Computed properties of MgHfBi (P4/nmm)

The starting structure is a guess, made by putting other elements into a known structure and scaling its cell.

Our DFT code relaxed the cell in r2SCAN, with our DFT code's soft PAW datasets, plane waves to 500 eV, Gaussian smearing of 0.1 eV. That geometry also served for the hybrid HSE06 (our DFT code). A copy was also relaxed with PBEsol (our DFT code) and the machine-learned potential PET-OMat-S.

Computing times, on virtual CPUs of a shared AMD EPYC server
Method | k-points | One run
r2SCAN (our DFT code) | 9×9×5 | 52 s on 1 CPU
r2SCAN (VASP) | 9×9×5 | not given
PBEsol (our DFT code) | 9×9×5 | 33 s on 1 CPU
r2SCAN+SOC (our DFT code) | 9×9×5 | 86 s on 2 CPUs
HSE06 (our DFT code) | 9×9×5 | 42 s on 8 CPUs
HISS+SOC (our DFT code) | 9×9×5 | 4.7 min on 16 CPUs
PET-OMat-S | n/a | under 1 s on 1 CPU
One run is the wall time to compute the 6-atom cell from scratch, at fixed geometry with those k-points, plus any analysis of its bands, orbitals and charges, which differs between methods.

HSE06 tends to make a metal's bands too wide and its moments too large, so a GGA is often nearer to measurement. The density of states is a broadened average over interpolated bands, and can be 20% or more from the value at the Fermi level itself.

Formation energy (eV/atom): r2SCAN gives −0.308, PBEsol gives −0.287, PET-OMat-S gives −0.205
Volume per atom (Å³): r2SCAN gives 23.89, PBEsol gives 23.44, PET-OMat-S gives 24.55
Bulk modulus (GPa): PBEsol gives 69, PET-OMat-S gives 60
Density of states at E_F (states/eV per atom): r2SCAN gives 0.31, HSE06 gives 0.23, PBEsol gives 0.31
Shear modulus (GPa): PBEsol gives 36, PET-OMat-S gives 23
Debye temperature from elasticity (K): PBEsol gives 222, PET-OMat-S gives 180
Highest phonon at Γ (cm⁻¹): PBEsol gives 229, PET-OMat-S gives 229

It has no band gap in r2SCAN, and the states at the Fermi level are mainly Hf d. It has none in HSE06 or HISS+SOC either.

At 0 K, PBEsol finds no imaginary vibration at the zone centre.

The crystal is tetragonal (P4/nmm). Its primitive cell in fractional coordinates:
a, b, c = 4.354, 4.354, 7.559 Å; α, β, γ = 90°, 90°, 90°
Mg 0.5 0 0.306
Mg 0 0.5 0.694
Hf 0 0 0
Hf 0.5 0.5 0
Bi 0.5 0 0.7021
Bi 0 0.5 0.2979